Relaxed structures: amorphous SiO2/HfO2 with an oxide layer of 50% Ac and 50% Pm

Each slab has the added oxide between SiO2 below and HfO2 above. Learned potentials melted, quenched and relaxed it. DFT then relaxed only its middle, for up to 12 steps.

A slab (Ac4Hf24O108Pm4Si24), relaxed in r2SCAN:
164
Lattice="10.5 0 0 0 10.5 0 0 0 29" pbc="T T F"
O 4.413 2.258 5.01
O 3.94 5.146 5.06
O 2.058 3.404 5.199
O 4.41 7.723 5.314
O 5.436 10.142 5.401
O 2.868 0.084 5.47
Si 3.628 3.621 5.544
O 1.858 6.798 5.469
O 9.622 7.086 5.518
O 0.536 1.276 5.707
O 7.02 7.79 5.676
Si 4.308 0.776 5.758
Si 3.434 6.524 5.796
O 0.703 9.109 5.888
O 10.113 3.799 6.039
Si 5.616 8.594 5.965
Si 0.883 2.815 6.128
O 7.891 5.193 6.148
Si 0.564 7.515 6.146
Si 1.424 10.497 6.207
Si 8.194 6.815 6.269
Si 8.693 3.921 6.813
O 8.135 2.381 6.86
O 3.928 3.719 7.133
O 4.317 1.161 7.35
O 3.536 6.479 7.406
O 1.507 2.741 7.644
O 5.439 8.671 7.582
O 0.491 7.145 7.742
O 1.609 0.13 7.829
O 8.406 7.182 7.85
O 6.822 0.281 7.878
Si 7.302 1.797 8.144
Si 4.563 2.6 8.087
O 6.127 2.892 8.185
O 8.848 4.271 8.373
Si 1.221 1.483 8.631
Si 6.03 9.64 8.732
O 10.113 1.55 8.846
Si 9.74 7.282 8.788
Si 3.902 6.64 8.963
O 5.296 5.886 9.337
O 3.793 2.771 9.48
O 9.676 8.694 9.543
O 5.069 0.025 9.69
O 7.728 1.954 9.679
O 3.997 8.133 9.688
O 7.167 9.076 9.776
Si 8.935 4.655 9.929
O 9.794 6.047 9.902
O 2.588 6.297 9.935
O 1.754 1.195 10.148
Si 9.231 1.757 10.168
O 1.594 8.987 10.524
O 7.493 4.958 10.582
Si 8.577 9.276 10.618
Si 2.719 7.795 10.71
O 9.563 3.299 10.771
Si 5.987 5.544 10.792
O 9.109 0.359 10.986
Si 4.038 3.036 11.047
Si 1.935 10.443 11.204
Si 4.964 0.203 11.296
O 5.06 4.28 11.317
O 4.995 1.83 11.595
O 3.468 10.286 11.684
O 2.723 3.303 11.898
O 5.853 6.602 11.971
O 8.642 8.481 11.989
O 6.101 10.154 12.244
O 2.786 7.563 12.276
O 1.113 0.228 12.55
Ac 3.618 5.459 13.251
Pm 1.169 2.371 13.481
Pm 6.732 8.242 13.531
Ac 6.753 1.953 13.572
Ac 0.425 8.253 13.561
O 1.297 6.13 14.143
O 9.395 1.249 14.42
O 2.719 3.401 14.601
O 5.664 3.881 14.646
O 8.738 8.292 14.657
O 4.788 1.409 14.862
O 7.029 10.366 14.88
O 4.804 8.754 15.109
O 6.339 6.536 15.223
O 8.054 3.221 15.435
O 0.183 3.302 15.386
Si 9.414 2.358 15.643
O 3.776 5.542 15.609
Hf 8.83 9.917 15.747
O 0.318 9.525 15.858
Hf 4.16 3.062 15.976
Hf 5.444 0.022 16.145
Hf 6.923 4.84 16.093
Pm 1.517 5.153 16.128
Hf 4.625 7.173 16.381
O 9.44 1.375 16.97
O 2.644 3.601 17.299
O 5.636 3.853 17.27
O 8.585 5.187 17.323
O 4.29 1.273 17.382
O 2.755 7.048 17.388
O 6.817 0.904 17.467
O 4.996 9.071 17.619
O 8.737 9.292 17.655
O 1.854 0.454 17.814
O 5.756 6.352 17.861
Hf 0.227 9.817 17.966
Hf 3.259 9.625 18.526
Hf 8.638 1.505 18.949
O 1.367 8.602 18.928
O 9.994 3.081 19.01
Hf 5.595 1.552 19.07
Pm 2.134 2.349 19.058
Hf 5.531 4.664 19.164
Hf 9.112 4.813 19.162
O 7.188 3.001 19.288
Hf 2.306 6.83 19.362
Ac 6.494 8.205 19.427
O 4.364 3.068 19.47
O 10.284 0.438 19.594
O 0.402 5.718 19.595
O 3.903 0.448 19.818
O 3.8 5.543 19.825
O 3.789 8.19 19.758
O 7.168 0.268 19.863
O 7.292 5.632 19.858
O 2.038 1.713 21.463
O 5.54 1.71 21.46
O 9.04 1.71 21.46
O 2.038 6.963 21.47
O 5.538 6.961 21.465
O 9.043 6.96 21.468
O 2.041 4.437 21.663
O 5.54 4.436 21.661
O 9.043 4.435 21.66
O 2.041 9.685 21.66
O 5.542 9.685 21.657
O 9.045 9.684 21.66
Hf 0.292 0.3 21.947
Hf 3.791 0.3 21.945
Hf 7.294 0.298 21.945
Hf 7.292 5.549 21.951
Hf 0.291 5.551 21.954
Hf 3.79 5.551 21.953
Hf 2.04 2.963 23.049
Hf 5.54 2.961 23.046
Hf 9.041 2.961 23.047
Hf 5.542 8.214 23.049
Hf 2.041 8.216 23.053
Hf 9.043 8.213 23.051
O 0.288 1.668 23.419
O 3.793 1.669 23.416
O 7.291 1.669 23.414
O 0.289 6.918 23.428
O 3.796 6.92 23.425
O 7.289 6.921 23.42
O 0.291 4.109 23.476
O 3.79 4.109 23.476
O 7.291 4.109 23.474
O 0.293 9.36 23.476
O 3.79 9.362 23.473
O 7.293 9.362 23.472

A slab (Ac4Hf24O108Pm4Si24), relaxed in r2SCAN:
164
Lattice="10.5 0 0 0 10.5 0 0 0 30" pbc="T T F"
O 0.461 9.756 5.288
O 0.655 1.933 5.394
O 9.621 7.134 5.484
O 3.019 0.403 5.721
O 9.746 4.379 5.787
Si 1.363 0.512 5.898
Si 9.87 8.713 5.982
O 8.379 9.39 5.972
Si 10.28 2.947 6.378
Si 9.252 5.818 6.431
O 5.738 10.232 6.401
O 7.651 5.815 6.837
O 3.642 8.702 6.839
Si 4.124 10.233 6.779
O 8.962 2.128 6.917
O 4.944 6.432 6.915
Si 7.14 9.61 7.029
O 2.16 6.698 7.378
O 0.056 8.493 7.435
O 1.25 0.537 7.514
Si 3.674 7.267 7.55
Si 6.43 6.566 7.629
O 0.745 3.134 7.694
O 6.796 8.162 7.692
O 10.139 5.967 7.788
Si 0.728 7.141 8.03
O 7.773 0.113 8.142
O 4.055 0.388 8.272
Si 8.644 1.46 8.368
Si 0.999 1.764 8.551
O 3.961 7.389 9.145
O 10.057 1.388 9.217
O 7.561 2.335 9.207
O 6.143 5.999 9.151
O 2.327 2.054 9.441
Si 3.752 1.171 9.633
O 0.968 7.28 9.617
O 4.889 2.306 9.895
Si 5.177 6.917 10.157
Si 6.486 1.964 10.401
O 6.412 0.352 10.59
O 5.686 8.305 10.74
O 3.475 0.208 10.866
Ac 2.869 4.396 10.982
Si 1.062 7.615 11.217
O 4.798 5.826 11.267
O 8.062 8.937 11.305
O 1.492 9.151 11.428
Si 6.528 9.495 11.481
O 6.832 2.826 11.663
O 2.016 6.524 11.929
O 10.106 7.359 11.895
Si 2.369 10.378 12.044
O 1.389 1.204 12.107
Si 8.751 8.055 12.463
O 1.136 3.853 12.553
O 4.049 3.431 12.792
Ac 6.457 4.729 12.946
O 6.112 9.704 12.999
O 7.827 6.916 13.121
Si 0.978 2.368 13.168
O 3.082 10.095 13.419
O 9.153 9.15 13.613
O 9.947 2.106 13.707
Pm 1.298 5.979 14.176
Si 3.572 3.068 14.297
O 2.086 2.31 14.4
O 5.502 6.16 14.647
O 9.746 5.281 14.667
O 0.921 8.245 14.691
Pm 4.842 10.172 14.745
Si 10.145 9.2 14.869
O 3.23 4.485 15.033
O 4.663 2.176 15.107
Si 9.614 1.577 15.219
O 0.08 0.241 15.295
O 7.552 3.854 15.272
Pm 7.618 7.055 15.508
Si 9.04 4.316 15.741
O 8.19 1.093 15.823
O 9.987 2.966 16.098
Hf 4.236 6.1 16.141
O 4.08 8.34 16.222
O 9.372 8.646 16.196
O 6.829 9.081 16.209
O 2.193 6.322 16.3
Pm 6.296 2.604 16.938
O 8.777 5.314 17
O 5.256 0.305 17.135
O 6.033 6.715 17.171
Ac 1.526 8.51 17.202
O 2.58 0.368 17.362
O 4.651 4.531 17.434
Ac 2.069 3.296 17.459
Hf 8.28 10.188 17.462
Hf 5.48 8.623 17.675
Si 3.962 0.507 18.133
O 10.084 10.134 18.237
O 7.678 1.357 18.526
O 4.119 2.03 18.68
O 0.408 4.424 18.701
O 10.484 7.066 18.745
O 7.024 3.872 18.776
O 4.177 7.132 18.813
O 7.194 9.118 18.862
O 0.638 1.916 18.96
Hf 9.234 5.422 18.982
Hf 5.689 5.484 18.991
O 4.279 9.746 19.178
O 7.459 6.473 19.299
O 1.736 9.19 19.941
Hf 0.316 0.236 20.008
O 2.413 3.896 20.037
Hf 7.623 2.478 20.233
Hf 0.571 3.204 20.45
O 9.1 3.965 20.433
O 5.035 4.469 20.512
Hf 0.459 7.697 20.55
Hf 7.698 8.033 20.52
Hf 3.776 8.137 20.483
Hf 3.98 2.819 20.598
O 9.501 9.19 20.633
O 5.697 7.45 20.936
O 2.079 1.491 21.049
O 9.388 1.47 20.96
O 5.835 1.75 20.97
O 9.243 6.65 21.031
O 2.294 6.874 21.021
O 0.498 8.05 22.65
O 0.496 2.797 22.657
O 3.993 2.798 22.654
O 7.495 2.799 22.654
O 3.996 8.048 22.652
O 7.499 8.05 22.651
O 3.995 0.271 22.847
O 7.497 0.273 22.848
O 3.996 5.522 22.849
O 7.494 5.521 22.849
O 0.495 0.27 22.85
O 0.493 5.521 22.851
Hf 2.245 1.385 23.138
Hf 5.746 1.386 23.136
Hf 9.247 1.387 23.139
Hf 2.245 6.635 23.134
Hf 5.745 6.637 23.135
Hf 9.243 6.635 23.136
Hf 0.494 4.049 24.24
Hf 3.995 4.049 24.239
Hf 7.493 4.049 24.238
Hf 0.495 9.297 24.238
Hf 3.995 9.299 24.236
Hf 7.496 9.3 24.236
O 2.245 2.753 24.611
O 5.744 2.753 24.609
O 9.246 2.754 24.611
O 2.245 8.004 24.605
O 5.747 8.005 24.606
O 9.245 8.004 24.607
O 2.245 5.195 24.662
O 5.745 5.195 24.663
O 9.241 5.195 24.665
O 2.246 10.445 24.664
O 5.745 10.445 24.661
O 9.245 10.446 24.666

A slab (Ac4Hf24O108Pm4Si24), relaxed in r2SCAN:
164
Lattice="10.5 0 0 0 10.5 0 0 0 30" pbc="T T F"
O 3.448 8.718 5.298
O 6.03 9.548 5.428
O 0.634 7.739 5.452
O 8.596 8.468 5.786
O 4.009 0.845 5.894
Si 2.166 7.961 6.024
Si 4.506 9.771 6.009
O 7.993 0.663 6.059
O 9.42 3.087 6.178
O 2.666 6.396 6.25
Si 7.485 9.611 6.2
O 9.349 5.873 6.269
Si 9.773 7.464 6.342
O 10.472 0.589 6.444
O 3.148 3.468 6.361
Si 9.185 1.55 6.737
Si 3.411 1.947 6.957
Si 9.834 4.478 6.983
Si 2.521 4.906 6.958
O 0.948 4.583 7.132
O 1.863 9.152 7.138
Si 1.078 0.036 7.499
O 2.069 1.305 7.615
O 4.611 9.432 7.607
O 7.209 9.273 7.763
O 10.144 7.732 7.919
O 8.902 1.745 8.337
O 4.399 2.02 8.254
O 3.348 5.159 8.315
O 9.188 4.302 8.472
Si 5.838 8.989 8.561
O 0.243 10.16 8.839
O 5.655 7.423 8.95
Si 10.399 8.627 9.23
Si 9.293 2.917 9.399
Si 3.815 2.021 9.815
Si 3.464 5.026 9.93
O 1.222 7.955 9.88
O 5.997 9.872 9.893
O 2.52 1.115 10.163
O 0.11 2.331 10.192
O 9.14 8.492 10.241
O 3.308 3.475 10.265
O 4.98 5.381 10.356
Si 5.861 6.724 10.408
O 8.162 3.234 10.511
O 7.433 6.479 10.705
O 5.026 1.575 10.797
O 2.328 5.821 10.814
Si 6.015 0.369 11.132
Si 1.23 1.503 11.111
Si 1.138 6.893 11.097
O 10.124 6.27 11.173
Si 8.774 7.239 11.264
O 5.142 7.641 11.515
O 7.461 0.99 11.599
O 0.804 10.472 11.69
Si 7.751 2.6 11.92
O 3.266 9.449 12.112
O 1.62 2.364 12.392
O 1.287 7.834 12.436
O 5.719 9.97 12.46
O 6.46 3.249 12.618
Si 4.637 8.716 12.594
Si 1.713 9.417 12.555
O 8.497 7.826 12.716
O 8.963 2.605 13.004
Ac 8.025 9.801 13.828
O 4.654 8.115 14.046
O 1.599 9.838 14.127
Pm 1.86 3.062 14.447
O 10.388 4.532 14.419
Hf 6.043 2.968 14.525
Si 9.349 3.295 14.46
O 6.427 1.044 14.862
O 4.114 2.99 14.858
O 10.213 2.14 15.223
O 7.943 3.7 15.159
O 9.829 9.707 15.508
O 2.43 5.111 15.609
Si 0.912 9.446 15.561
O 5.786 4.629 15.897
O 1.392 7.959 15.977
O 7.048 9.08 16
Ac 3.882 7.752 16.211
Pm 0.342 5.878 16.289
O 4.179 10.357 16.303
Hf 3.932 4.259 16.715
O 1.447 10.492 16.725
Hf 6.132 0.28 16.808
O 2.664 2.683 17.05
O 7.238 2.013 17.066
Ac 9.619 1.032 17.293
Hf 7.236 4.036 17.304
O 9.294 4.325 17.393
O 9.262 7.369 17.441
Hf 3.077 0.886 17.583
Hf 7.397 8.102 17.76
O 3.646 5.85 17.896
O 5.427 8.605 18.014
O 5.36 3.601 18.174
O 6.884 6.061 18.315
O 7.639 10.154 18.355
O 4.978 0.982 18.478
O 0.636 5.758 18.72
O 0.354 2.392 18.942
Hf 9.747 4.09 19.332
O 10.294 9.37 19.25
O 7.813 3.334 19.381
Hf 9.91 7.264 19.366
O 2.562 0.466 19.559
O 2.885 8.3 19.745
Hf 5.545 2.638 19.872
O 7.982 8.031 19.864
Pm 4.811 9.46 19.955
O 3.522 3.021 20.122
Ac 2.862 5.843 20.158
O 8.927 5.713 20.274
Hf 6.919 6.04 20.36
Hf 1.405 9.455 20.422
Hf 1.702 2.298 20.465
Pm 8.305 10.18 20.585
O 6.053 0.765 20.899
O 0.749 4.059 20.901
O 5.748 4.432 20.904
O 5.614 7.494 20.944
O 0.611 7.639 20.996
O 0.437 0.707 21.063
O 7.149 2.446 22.608
O 1.899 2.457 22.608
O 1.901 5.945 22.602
O 7.15 5.949 22.605
O 1.901 9.448 22.607
O 7.151 9.443 22.608
O 4.624 2.446 22.801
O 9.872 2.451 22.799
O 4.625 5.946 22.798
O 9.875 5.949 22.795
O 4.625 9.445 22.799
O 9.877 9.451 22.801
Hf 0.489 0.702 23.091
Hf 5.74 0.696 23.092
Hf 0.492 4.2 23.089
Hf 5.74 4.197 23.091
Hf 0.492 7.697 23.086
Hf 5.743 7.695 23.091
Hf 3.155 2.448 24.19
Hf 8.406 2.448 24.192
Hf 3.156 5.945 24.187
Hf 8.409 5.946 24.189
Hf 3.157 9.445 24.189
Hf 8.407 9.446 24.19
O 1.863 0.703 24.561
O 4.303 0.694 24.614
O 7.112 0.697 24.561
O 9.553 0.699 24.617
O 1.864 4.203 24.564
O 4.306 4.196 24.615
O 7.115 4.2 24.561
O 9.556 4.198 24.614
O 1.865 7.697 24.558
O 4.305 7.695 24.615
O 7.115 7.698 24.565
O 9.557 7.696 24.611

A slab (Ac4Hf24O108Pm4Si24), relaxed in r2SCAN:
164
Lattice="10.5 0 0 0 10.5 0 0 0 30" pbc="T T F"
O 0.962 0.732 5.546
O 6.463 9.793 5.493
O 8.982 10.395 5.553
O 8.366 7.775 5.73
O 3.79 0.089 5.774
O 9.45 2.54 5.794
O 7.145 3.904 5.873
O 9.337 5.275 6.103
Si 7.912 9.303 6.072
Si 9.97 1.032 6.154
O 4.889 5.607 6.177
O 4.597 8.189 6.221
Si 5.062 9.721 6.331
Si 2.286 0.317 6.41
O 4.737 3.018 6.417
Si 8.681 3.822 6.441
Si 5.747 4.28 6.608
Si 9.066 6.73 6.785
Si 4.341 6.861 7.082
O 0.046 7.358 7.115
O 1.889 9.407 7.122
O 2.49 1.681 7.284
O 2.732 6.909 7.427
Si 3.699 2.698 7.606
Si 1.471 7.931 7.679
O 7.829 9.237 7.705
O 9.979 0.842 7.77
O 5.452 10.163 7.87
O 8.011 6.479 8.045
O 8.748 3.639 8.061
O 3.157 4.156 8.147
O 6.177 4.528 8.159
O 5.326 6.929 8.391
O 4.516 2.015 8.825
O 0.675 4.201 8.785
Si 6.609 5.971 8.766
Si 6.807 9.943 8.76
O 7.714 0.712 9.243
Si 9.353 0.837 9.249
O 1.213 8.126 9.259
Si 9.713 3.723 9.368
Si 2.161 4.139 9.438
O 9.797 2.204 9.968
O 10.006 10.112 10.028
O 6.228 9.326 10.166
Si 4.073 2.028 10.358
O 2.627 2.819 10.35
O 6.575 5.899 10.369
Si 0.18 8.671 10.382
O 2.342 5.361 10.493
O 9.353 4.63 10.613
O 3.995 0.483 10.807
O 9.49 7.743 10.83
O 3.891 8.503 11.141
Si 4.961 9.721 11.186
O 5.198 2.702 11.294
O 1.175 9.027 11.649
Si 6.085 5.71 11.914
Si 2.867 5.503 12.033
O 4.479 5.311 12.152
Si 2.625 8.509 12.16
O 7.464 1.782 12.448
Ac 7.983 8.666 12.426
Si 6.237 2.854 12.536
O 6.865 4.368 12.473
Pm 10.137 4.652 12.63
O 2.418 6.959 12.57
O 5.647 9.98 12.606
O 6.405 6.993 12.757
O 2.123 4.496 13.059
O 9.577 0.277 13.279
O 9.365 6.574 13.4
O 2.852 9.442 13.45
Si 8.594 1.502 13.643
O 5.445 2.743 13.948
O 9.268 2.977 13.909
Pm 4.489 0.362 14.454
Pm 0.655 9.599 14.563
Pm 3.809 4.311 14.925
O 7.762 1.121 14.995
Si 9.402 7.035 14.952
O 8.597 8.468 14.983
O 3.223 2.194 15.437
O 0.436 7.476 15.374
O 2.707 10.059 15.818
Ac 7.625 3.605 15.932
O 9.029 5.793 15.916
O 5.182 9.162 15.856
O 3.089 6.338 16
O 5.65 5.036 16.23
Hf 3.446 8.217 16.48
O 0.409 10.441 16.648
Ac 7.369 9.874 16.703
Hf 2.149 1.254 16.817
O 0.808 2.804 16.796
O 6.283 1.849 17.166
Ac 0.53 5.989 17.477
O 1.858 8.312 17.877
Hf 5.301 5.828 18.026
O 8.95 3.91 18.127
O 3.737 1.07 18.174
O 3.865 4.176 18.242
O 4.302 7.628 18.201
O 9.533 8.008 18.244
O 9.123 0.727 18.34
Hf 10.367 2.489 18.507
O 6.939 6.845 18.542
Hf 5.224 2.535 18.647
Hf 0.276 9.597 18.569
O 1.277 1 18.86
O 6.312 4.326 18.943
O 7.076 9.523 19.262
O 1.103 3.725 19.399
O 1.774 6.201 19.596
Hf 8.185 7.776 19.732
Hf 2.973 7.797 19.801
Hf 8.034 4.124 19.919
Hf 2.932 0.539 20.004
Hf 7.991 0.608 19.99
O 6.687 2.126 19.985
Hf 2.812 4.455 19.967
O 1.642 9.386 20.112
O 8.983 5.906 20.317
O 3.863 2.475 20.395
O 9.28 2.488 20.398
O 4.204 6.027 20.367
O 4.157 9.518 20.402
O 9.427 9.522 20.402
O 8.153 0.737 22.04
O 8.154 4.233 22.04
O 8.156 7.731 22.038
O 2.9 0.731 22.054
O 2.901 4.221 22.061
O 2.903 7.719 22.054
O 0.178 0.733 22.25
O 5.424 0.733 22.238
O 5.426 4.231 22.244
O 0.182 7.733 22.245
O 5.427 7.729 22.234
O 0.179 4.231 22.253
Hf 4.306 2.481 22.54
Hf 9.563 2.483 22.532
Hf 4.309 5.979 22.539
Hf 9.564 5.983 22.528
Hf 4.311 9.479 22.531
Hf 9.565 9.483 22.529
Hf 1.646 0.729 23.641
Hf 6.894 0.733 23.623
Hf 1.644 4.228 23.645
Hf 6.898 4.233 23.625
Hf 1.646 7.728 23.639
Hf 6.897 7.732 23.62
O 2.937 2.473 24.018
O 8.185 2.487 23.997
O 2.936 5.978 24.013
O 8.186 5.987 23.992
O 2.938 9.474 24.002
O 8.185 9.483 23.99
O 0.494 2.48 24.069
O 5.746 2.483 24.059
O 0.493 5.983 24.065
O 5.746 5.986 24.059
O 0.495 9.481 24.066
O 5.746 9.483 24.053

A slab (Ac4Hf24O108Pm4Si24), relaxed in r2SCAN:
164
Lattice="10.5 0 0 0 10.5 0 0 0 30" pbc="T T F"
O 3.967 4.629 5.362
O 3.258 1.998 5.597
O 1.226 3.705 5.653
O 4.621 7.228 5.695
Si 2.859 3.557 5.957
O 6.643 5.344 6.025
Si 5.016 5.669 6.109
O 9.648 1.973 6.425
O 9.304 4.615 6.405
O 6.356 9.007 6.359
O 3.869 9.921 6.414
O 8.404 7.239 6.463
Si 10.417 3.417 6.635
Si 4.815 8.59 6.629
O 8.76 9.915 6.586
Si 3.644 0.997 6.844
Si 8.084 5.656 6.79
Si 7.81 8.662 6.991
Si 8.967 0.831 7.374
O 5.014 1.647 7.432
O 2.965 3.715 7.568
O 4.716 5.544 7.687
O 7.546 1.38 7.932
O 2.458 1.23 7.986
O 0.539 3.223 8.154
O 4.599 8.04 8.158
O 2.336 6.853 8.342
O 8.011 5.58 8.418
Si 2.073 2.758 8.52
Si 6.07 1.26 8.579
Si 3.93 6.607 8.584
O 7.625 8.585 8.624
O 9.85 0.458 8.668
O 5.637 10.237 8.948
O 10.43 6.488 9.142
O 0.984 8.976 9.234
Si 1.206 7.396 9.412
Si 9.017 5.868 9.716
Si 6.592 9.195 9.74
O 5.97 2.301 9.766
Si 0.117 10.198 9.875
O 2.57 3.327 9.97
O 3.921 5.786 10.014
O 5.651 8.16 10.515
O 9.088 4.513 10.602
O 0.881 0.876 10.708
Si 3.48 4.423 10.791
O 8.759 7.016 10.874
O 7.333 10.124 10.859
O 9.811 9.36 11.015
O 1.084 7.316 11.091
Si 5.858 2.521 11.335
O 4.669 3.584 11.531
Si 10.023 7.835 11.544
O 7.149 3.255 11.908
O 9.633 2.408 11.999
Si 8.715 3.746 12.017
O 2.724 4.95 12.124
Si 5.195 7.898 12.071
O 5.636 1.138 12.167
Si 0.498 1.565 12.156
O 5.652 6.412 12.351
Si 6.814 10.486 12.367
O 3.714 8.297 12.513
O 1.671 2.584 12.588
O 6.116 9.062 12.924
O 10.103 7.711 13.13
O 0.382 0.401 13.267
Si 2.143 3.946 13.323
O 8.649 4.55 13.391
O 7.848 0.311 13.497
Pm 2.013 7.197 13.576
O 1.048 4.949 13.887
Ac 5.868 4.984 14.047
O 3.252 3.566 14.44
Pm 8.331 8.639 14.378
Si 0.843 0.031 14.796
O 1.895 9.287 14.768
O 3.942 6.492 14.864
O 7.107 6.711 14.905
Ac 4.497 9.793 15.126
O 1.573 1.304 15.444
Ac 9.791 5.241 15.504
O 10.008 10.176 15.689
O 1.419 6.725 16.028
O 4.314 1.392 16.134
O 9.347 7.605 16.096
Hf 2.808 2.616 16.242
O 6.915 9.497 16.151
Hf 3.184 6.399 16.662
O 0.826 3.587 16.857
O 4.007 8.336 16.98
Pm 8.299 0.475 17.092
O 7.937 4.58 17.084
O 3.587 4.427 17.172
Ac 7.172 7.175 17.254
Pm 0.385 8.455 17.566
O 2.608 2.174 18.461
O 9.057 2.277 18.572
O 5.759 5.164 18.632
O 2.474 7.1 18.607
O 9.779 10.239 18.648
O 9.251 7.36 18.651
O 5.887 2.598 18.817
Hf 0.543 3.305 18.752
Hf 7.606 3.867 18.864
O 5.679 7.882 19.036
Hf 3.847 8.692 19.006
Hf 4.161 3.82 19.084
O 2.071 9.824 19.102
O 7.349 0.184 19.359
O 9.738 4.655 19.37
O 2.003 4.433 19.565
O 4.391 10.428 19.93
Hf 9.15 0.921 20.127
Hf 2.527 0.968 20.083
Hf 5.918 1.203 20.282
Hf 9.207 6.412 20.336
O 0.593 1.849 20.438
O 7.515 5.143 20.395
Hf 2.348 6.192 20.409
Hf 5.85 6.384 20.35
O 4.173 5.128 20.585
O 4.066 2.346 20.739
O 7.652 2.276 20.837
O 0.595 7.179 20.818
O 3.891 7.624 20.812
O 7.58 7.56 20.902
O 2.332 1.055 22.459
O 5.829 1.057 22.458
O 9.327 1.055 22.455
O 2.331 6.305 22.458
O 5.825 6.306 22.46
O 9.33 6.304 22.455
O 5.828 8.834 22.649
O 9.33 8.832 22.65
O 2.333 3.582 22.651
O 5.826 3.583 22.652
O 9.331 3.58 22.65
O 2.332 8.832 22.651
Hf 0.582 2.466 22.938
Hf 4.079 2.465 22.942
Hf 7.578 2.466 22.939
Hf 0.58 7.718 22.936
Hf 4.08 7.715 22.94
Hf 7.579 7.718 22.939
Hf 2.332 5.052 24.041
Hf 5.829 5.051 24.043
Hf 9.331 5.052 24.038
Hf 2.332 10.301 24.042
Hf 5.83 10.303 24.042
Hf 9.331 10.305 24.039
O 0.576 1.098 24.412
O 4.084 1.096 24.418
O 7.582 1.096 24.414
O 0.577 6.346 24.408
O 4.08 6.345 24.416
O 7.582 6.343 24.409
O 0.583 3.904 24.465
O 4.078 3.902 24.473
O 7.579 3.902 24.465
O 0.582 9.156 24.463
O 4.081 9.153 24.469
O 7.579 9.154 24.465

A slab (Ac4Hf24O108Pm4Si24), relaxed in r2SCAN:
164
Lattice="10.5 0 0 0 10.5 0 0 0 30" pbc="T T F"
O 2.502 4.258 5.224
O 5.231 5.897 5.446
O 10.445 3.09 5.642
Si 3.899 4.96 5.873
O 7.493 2.953 6.068
O 7.966 6.501 6.103
Si 1.437 3.488 6.237
O 4.702 3.563 6.201
Si 9.06 3.06 6.583
Si 6.396 6.218 6.59
O 0.376 6.528 6.615
O 3.147 6.063 6.846
O 2.119 2.193 6.901
Si 6.14 3.351 6.95
Si 9.309 6.097 6.985
O 9.16 4.525 7.227
O 5.918 7.503 7.446
O 6.425 4.864 7.527
Si 1.668 5.991 7.536
O 9.197 1.808 7.616
O 1.319 4.409 7.597
O 5.834 2.175 8.02
O 5.696 10.062 8.184
O 3.481 0.656 8.266
O 9.209 6.753 8.434
Si 2.323 1.757 8.453
Si 6.169 8.598 8.605
Si 5.029 0.92 8.684
O 7.749 8.847 8.796
O 0.892 1.212 8.975
O 1.892 6.64 9.016
Si 9.854 1.72 9.098
O 3.052 2.791 9.527
Si 8.678 7.753 9.55
O 9.801 3.142 9.867
O 9.054 0.672 10.029
O 5.548 8.246 10.064
O 5.038 1.19 10.268
O 9.725 8.625 10.382
Si 2.004 6.156 10.591
O 7.639 7.101 10.69
Si 3.978 2.321 10.822
O 1.117 4.783 10.762
O 3.547 5.852 10.871
Pm 5.609 5.599 11.143
Si 9.128 9.994 11.137
Si 10.312 3.965 11.176
Si 6.631 8.327 11.34
O 4.927 3.431 11.537
O 1.413 7.275 11.534
O 7.531 9.641 11.516
O 9.098 4.933 11.656
O 2.922 1.566 11.818
O 10.016 10.121 12.423
O 0.117 2.974 12.454
O 5.792 7.738 12.543
O 6.862 5.084 13.042
Si 8.493 5.354 13.143
Pm 0.349 8.166 13.122
Si 3.263 1.532 13.407
O 9.097 6.752 13.642
O 4.744 0.936 13.664
O 3.332 3.126 13.849
Pm 5.689 3.251 13.949
Si 10.012 2.913 13.959
O 9.099 1.581 14.184
O 8.974 4.148 14.155
O 2.202 0.714 14.341
O 2.341 8.145 14.358
Ac 4.755 8.926 14.623
O 0.642 3.014 15.144
O 1.99 5.649 15.118
O 7.755 10.04 15.333
Si 8.155 1.135 15.428
O 6.771 1.981 15.414
Hf 2.784 3.919 15.638
Si 2.334 7.145 15.645
Si 2.507 0.717 15.986
O 4.765 4.279 15.97
O 6.723 7.675 16.113
O 3.46 1.995 16.277
O 3.844 7.157 16.252
O 3.287 9.889 16.396
Si 7.309 9.08 16.625
O 1.201 7.577 16.734
O 8.879 1.488 16.815
O 1.185 0.852 16.907
Hf 0.022 2.599 17.128
O 9.393 4.328 17.338
O 6.027 9.87 17.327
O 1.823 3.801 17.429
Pm 9.689 6.682 17.398
Ac 5.602 2.038 17.629
O 8.578 8.846 17.587
Ac 5.492 6.046 17.67
Ac 1.933 9.308 18.556
O 6.912 3.687 18.67
O 7.877 6.127 19.005
O 3.933 0.486 19.16
O 0.09 2.868 19.169
O 3.47 5.362 19.162
O 10.369 8.036 19.162
O 10.43 0.205 19.29
O 7.12 0.559 19.348
Hf 8.702 4.194 19.309
O 0.199 5.528 19.288
Hf 1.789 4.237 19.397
O 4.303 7.982 19.358
Hf 5.492 9.611 19.367
Hf 8.872 9.366 19.637
O 6.98 8.406 19.84
O 2.204 2.594 20.378
O 5.335 2.47 20.715
O 8.738 2.617 20.712
Hf 3.584 6.595 20.748
O 1.963 7.796 20.697
Hf 0.134 1.446 20.752
Hf 3.651 1.405 20.937
Hf 7.395 6.736 20.913
Hf 0.238 6.856 20.872
Hf 7.089 1.598 21.04
O 1.878 0.28 21.245
O 1.914 5.286 21.249
O 8.869 5.274 21.224
O 5.496 5.987 21.183
O 9.028 7.91 21.177
O 8.916 0.143 21.301
O 5.376 10.415 21.282
O 0.168 3.476 22.855
O 3.666 3.476 22.856
O 7.168 3.478 22.855
O 0.169 8.726 22.857
O 3.667 8.726 22.858
O 7.171 8.727 22.858
O 7.172 0.753 23.049
O 7.173 6.005 23.049
O 0.172 0.752 23.051
O 3.671 0.752 23.052
O 0.174 6.003 23.052
O 3.672 6.002 23.052
Hf 1.922 4.888 23.341
Hf 5.423 4.889 23.339
Hf 8.922 4.89 23.339
Hf 1.921 10.138 23.343
Hf 5.422 10.14 23.341
Hf 8.921 10.139 23.342
Hf 0.172 2.225 24.439
Hf 3.673 2.225 24.44
Hf 7.173 2.226 24.438
Hf 0.174 7.474 24.442
Hf 3.674 7.473 24.442
Hf 7.174 7.474 24.441
O 1.919 3.518 24.814
O 5.42 3.519 24.811
O 8.919 3.519 24.811
O 1.919 8.768 24.817
O 5.42 8.769 24.813
O 8.922 8.769 24.815
O 1.923 1.077 24.866
O 5.424 1.078 24.865
O 8.922 1.077 24.865
O 1.925 6.326 24.867
O 5.425 6.327 24.865
O 8.923 6.328 24.865
